Relaxed structures: P-3m1 SnSe2(0001) on Fm-3m BaTe(100)

12 cells of SnSe2(0001) on 6 of BaTe(100), with [11-20] along [01-3]; the film is strained by +1.8% and −4.9% in the plane and +2.3% along its normal. The learned potential PET-MAD placed the film on the substrate, for up to three pairs of terminations. DFT then relaxed up to 6 Å on each side of the interface, with the rest of the substrate held and the rest of the film rigid, and the same atoms of each slab alone.

The interface (36 Ba, 96 Se, 48 Sn and 36 Te atoms), relaxed in r2SCAN+rVV10:
216
Lattice="4.9642 9.9285 0 -9.9285 9.9285 0 0 0 56" pbc="T T F"
Te -4.959 4.969 6.536
Te 0.005 4.969 6.536
Te -9.924 9.933 6.536
Te -4.959 9.933 6.536
Te 0.005 9.933 6.536
Te -4.959 14.898 6.536
Ba -2.476 2.485 6.616
Ba -7.44 7.449 6.616
Ba -2.476 7.449 6.616
Ba 2.488 7.449 6.616
Ba -7.44 12.414 6.616
Ba -2.476 12.414 6.616
Te -2.478 2.489 10.037
Ba -4.958 4.97 10.017
Ba 0.006 4.97 10.017
Te -7.442 7.453 10.037
Te -2.478 7.453 10.037
Te 2.486 7.453 10.037
Ba -9.922 9.934 10.017
Ba -4.958 9.934 10.017
Ba 0.006 9.934 10.017
Te -7.442 12.417 10.037
Te -2.478 12.417 10.037
Ba -4.958 14.898 10.017
Te 0 0 13.539
Ba -2.482 2.482 13.539
Te -4.964 4.964 13.539
Te 0 4.964 13.539
Ba -7.446 7.446 13.539
Ba -2.482 7.446 13.539
Ba 2.482 7.446 13.539
Te -4.964 9.928 13.539
Te 0 9.929 13.539
Ba -7.446 12.411 13.539
Ba -2.482 12.411 13.539
Te -4.964 14.893 13.539
Ba 0 0 17.049
Te -2.482 2.482 17.049
Ba -4.964 4.964 17.049
Ba 0 4.964 17.049
Te -7.446 7.446 17.049
Te -2.482 7.446 17.049
Te 2.482 7.446 17.049
Ba -4.964 9.928 17.049
Ba 0 9.929 17.049
Te -7.446 12.411 17.049
Te -2.482 12.411 17.049
Ba -4.964 14.893 17.049
Ba 2.479 7.437 20.548
Te -9.919 9.92 20.543
Te -0.014 9.922 20.536
Ba 2.486 12.404 20.536
Te -0.004 4.96 20.606
Ba -2.498 7.43 20.574
Te -4.971 9.918 20.594
Ba -7.439 12.415 20.569
Ba -2.504 12.406 20.552
Te -4.966 14.894 20.602
Te -0.005 14.873 20.59
Ba -2.475 17.36 20.564
Te -2.513 7.418 24.035
Te 2.473 7.485 23.985
Ba -9.906 9.915 24.025
Ba -0.026 9.903 24.005
Te -7.436 12.411 24.019
Te -2.534 12.385 23.999
Te 2.501 12.354 23.962
Te -2.454 17.343 24.021
Ba 0 14.841 24.135
Ba 0.007 4.958 24.177
Ba -4.981 9.908 24.172
Ba -4.986 14.905 24.181
Se -6.918 9.672 27.283
Se -3.188 9.691 27.305
Se -5.229 12.998 27.315
Se -2.795 3.085 27.448
Se 0.878 3.065 27.365
Se -4.818 6.336 27.386
Se -1.075 6.305 27.414
Se 2.599 6.276 27.413
Se 0.55 9.711 27.393
Se 4.243 9.689 27.373
Se -1.444 13.006 27.392
Se -3.634 16.226 27.375
Sn -5.002 8.584 28.921
Sn -1.259 8.553 28.946
Sn -7.069 11.86 28.88
Sn -3.345 11.874 28.914
Sn -3.771 18.468 28.92
Sn -0.862 1.964 29.039
Sn 2.45 8.511 28.958
Sn -5.4 15.158 29.048
Sn -1.661 15.156 29.019
Sn -2.921 5.224 29.062
Sn 0.794 5.223 29.072
Sn 0.383 11.907 29.084
Se -6.818 7.465 30.516
Se -3.092 7.476 30.532
Se -8.84 10.724 30.516
Se -1.48 10.729 30.545
Se -5.171 10.761 30.498
Se 0.629 7.476 30.584
Se 2.302 10.705 30.576
Se -7.208 13.977 30.589
Se -3.474 14.011 30.589
Se -5.567 17.398 30.571
Se -1.024 4.128 30.679
Se 0.215 14.092 30.687
Se -2.842 3.006 33.686
Se 0.881 3.006 33.686
Se -4.91 6.316 33.686
Se -1.187 6.316 33.686
Se 2.536 6.316 33.686
Se -6.979 9.625 33.686
Se -3.256 9.625 33.686
Se 0.467 9.625 33.686
Se 4.191 9.625 33.686
Se -5.324 12.935 33.686
Se -1.601 12.935 33.686
Se -3.669 16.244 33.686
Sn -0.916 1.903 35.287
Sn -2.984 5.212 35.287
Sn 0.739 5.212 35.287
Sn -5.052 8.521 35.287
Sn -1.329 8.521 35.287
Sn 2.394 8.521 35.287
Sn -7.121 11.831 35.287
Sn -3.398 11.831 35.287
Sn 0.325 11.831 35.287
Sn -5.466 15.14 35.287
Sn -1.743 15.14 35.287
Sn -3.811 18.45 35.287
Se -1.057 4.102 36.883
Se -6.848 7.412 36.883
Se -3.125 7.412 36.883
Se 0.598 7.412 36.883
Se -8.917 10.721 36.883
Se -5.194 10.721 36.883
Se -1.47 10.721 36.883
Se 2.253 10.721 36.883
Se -7.262 14.031 36.883
Se -3.539 14.031 36.883
Se 0.184 14.031 36.883
Se -5.607 17.34 36.883
Se -2.842 3.006 40.047
Se 0.881 3.006 40.047
Se -4.91 6.316 40.047
Se -1.187 6.316 40.047
Se 2.536 6.316 40.047
Se -6.979 9.625 40.047
Se -3.256 9.625 40.047
Se 0.467 9.625 40.047
Se 4.191 9.625 40.047
Se -5.324 12.935 40.047
Se -1.601 12.935 40.047
Se -3.669 16.244 40.047
Sn -0.916 1.903 41.648
Sn -2.984 5.212 41.648
Sn 0.739 5.212 41.648
Sn -5.052 8.521 41.648
Sn -1.329 8.521 41.648
Sn 2.394 8.521 41.648
Sn -7.121 11.831 41.648
Sn -3.398 11.831 41.648
Sn 0.325 11.831 41.648
Sn -5.466 15.14 41.648
Sn -1.743 15.14 41.648
Sn -3.811 18.45 41.648
Se -1.057 4.102 43.244
Se -6.848 7.412 43.244
Se -3.125 7.412 43.244
Se 0.598 7.412 43.244
Se -8.917 10.721 43.244
Se -5.194 10.721 43.244
Se -1.47 10.721 43.244
Se 2.253 10.721 43.244
Se -7.262 14.031 43.244
Se -3.539 14.031 43.244
Se 0.184 14.031 43.244
Se -5.607 17.34 43.244
Se -2.92 2.948 46.309
Se 0.803 2.948 46.309
Se -4.988 6.257 46.309
Se -1.265 6.257 46.309
Se 2.458 6.257 46.309
Se -7.057 9.567 46.309
Se -3.334 9.567 46.309
Se 0.39 9.567 46.309
Se 4.113 9.567 46.309
Se -5.402 12.876 46.309
Se -1.679 12.876 46.309
Se -3.747 16.186 46.309
Sn -0.995 1.842 47.905
Sn -3.064 5.152 47.905
Sn 0.66 5.152 47.905
Sn -5.132 8.461 47.905
Sn -1.409 8.461 47.905
Sn 2.314 8.461 47.905
Sn -7.2 11.771 47.905
Sn -3.477 11.771 47.905
Sn 0.246 11.771 47.905
Sn -5.546 15.08 47.905
Sn -1.823 15.08 47.905
Sn -3.891 18.39 47.905
Se -1.143 4.042 49.492
Se -6.934 7.351 49.492
Se -3.211 7.351 49.492
Se 0.512 7.351 49.492
Se -9.003 10.661 49.492
Se -5.279 10.661 49.492
Se -1.556 10.661 49.492
Se 2.167 10.661 49.492
Se -7.348 13.97 49.492
Se -3.625 13.97 49.492
Se 0.098 13.97 49.492
Se -5.693 17.28 49.492

The strained slab of P-3m1 SnSe2(0001) alone (96 Se and 48 Sn atoms), relaxed in r2SCAN+rVV10:
144
Lattice="4.9642 9.9285 0 -9.9285 9.9285 0 0 0 35.84" pbc="T T F"
Se -2.796 3.025 6.899
Se 0.927 3.025 6.899
Se -4.864 6.334 6.899
Se -1.141 6.334 6.899
Se 2.582 6.334 6.899
Se -6.932 9.643 6.899
Se -3.21 9.643 6.899
Se 0.514 9.644 6.899
Se 4.237 9.643 6.899
Se -5.278 12.953 6.899
Se -1.555 12.953 6.899
Se -3.623 16.262 6.899
Sn -0.874 1.913 8.487
Sn -2.942 5.223 8.487
Sn 0.781 5.223 8.487
Sn -5.01 8.532 8.487
Sn -1.287 8.532 8.488
Sn 2.436 8.532 8.488
Sn -7.079 11.842 8.487
Sn -3.356 11.842 8.487
Sn 0.367 11.842 8.487
Sn -5.424 15.151 8.487
Sn -1.701 15.151 8.487
Sn -3.769 18.46 8.487
Se -1.023 4.114 10.082
Se -6.814 7.423 10.082
Se -3.091 7.423 10.083
Se 0.632 7.423 10.082
Se -8.883 10.733 10.081
Se -5.159 10.733 10.082
Se -1.436 10.733 10.082
Se 2.287 10.733 10.082
Se -7.228 14.043 10.082
Se -3.504 14.043 10.082
Se 0.219 14.043 10.082
Se -5.573 17.352 10.082
Se -2.901 2.966 13.136
Se 0.822 2.966 13.136
Se -4.97 6.275 13.136
Se -1.247 6.275 13.136
Se 2.477 6.275 13.136
Se -7.038 9.585 13.136
Se -3.315 9.585 13.136
Se 0.408 9.585 13.136
Se 4.131 9.585 13.136
Se -5.383 12.894 13.136
Se -1.66 12.894 13.136
Se -3.729 16.204 13.136
Sn -0.975 1.862 14.737
Sn -3.043 5.171 14.737
Sn 0.68 5.171 14.737
Sn -5.112 8.481 14.737
Sn -1.389 8.481 14.737
Sn 2.334 8.481 14.737
Sn -7.18 11.79 14.737
Sn -3.457 11.79 14.737
Sn 0.266 11.79 14.737
Sn -5.526 15.1 14.737
Sn -1.802 15.1 14.737
Sn -3.871 18.409 14.737
Se -1.116 4.062 16.333
Se -6.908 7.371 16.333
Se -3.185 7.371 16.333
Se 0.539 7.371 16.333
Se -8.976 10.681 16.333
Se -5.253 10.681 16.333
Se -1.53 10.681 16.333
Se 2.193 10.681 16.333
Se -7.321 13.99 16.333
Se -3.598 13.99 16.333
Se 0.125 13.99 16.333
Se -5.667 17.299 16.333
Se -2.901 2.966 19.497
Se 0.822 2.966 19.497
Se -4.97 6.275 19.497
Se -1.247 6.275 19.497
Se 2.477 6.275 19.497
Se -7.038 9.585 19.497
Se -3.315 9.585 19.497
Se 0.408 9.585 19.497
Se 4.131 9.585 19.497
Se -5.383 12.894 19.497
Se -1.66 12.894 19.497
Se -3.729 16.204 19.497
Sn -0.975 1.862 21.098
Sn -3.043 5.171 21.098
Sn 0.68 5.171 21.098
Sn -5.112 8.481 21.098
Sn -1.389 8.481 21.098
Sn 2.334 8.481 21.098
Sn -7.18 11.79 21.098
Sn -3.457 11.79 21.098
Sn 0.266 11.79 21.098
Sn -5.526 15.1 21.098
Sn -1.802 15.1 21.098
Sn -3.871 18.409 21.098
Se -1.116 4.062 22.694
Se -6.908 7.371 22.694
Se -3.185 7.371 22.694
Se 0.539 7.371 22.694
Se -8.976 10.681 22.694
Se -5.253 10.681 22.694
Se -1.53 10.681 22.694
Se 2.193 10.681 22.694
Se -7.321 13.99 22.694
Se -3.598 13.99 22.694
Se 0.125 13.99 22.694
Se -5.667 17.299 22.694
Se 0.744 2.907 25.758
Se -5.048 6.217 25.758
Se -1.325 6.217 25.758
Se 2.398 6.217 25.758
Se -7.116 9.526 25.758
Se -3.393 9.526 25.758
Se 0.33 9.526 25.758
Se 4.053 9.526 25.758
Se -5.462 12.836 25.758
Se -1.738 12.836 25.758
Se 1.985 12.836 25.758
Se -3.807 16.145 25.758
Sn -1.055 1.802 27.355
Sn -3.123 5.111 27.355
Sn 0.6 5.111 27.355
Sn -5.191 8.421 27.355
Sn -1.468 8.421 27.355
Sn 2.255 8.421 27.355
Sn -7.26 11.73 27.355
Sn -3.537 11.73 27.355
Sn 0.186 11.73 27.355
Sn -5.605 15.04 27.355
Sn -1.882 15.04 27.355
Sn -3.95 18.349 27.355
Se -1.202 4.001 28.942
Se -6.994 7.311 28.942
Se -3.27 7.311 28.942
Se 0.453 7.311 28.942
Se -9.062 10.62 28.942
Se -5.339 10.62 28.942
Se -1.616 10.62 28.942
Se 2.107 10.62 28.942
Se -7.407 13.93 28.942
Se -3.684 13.93 28.942
Se 0.039 13.93 28.942
Se -5.753 17.239 28.942
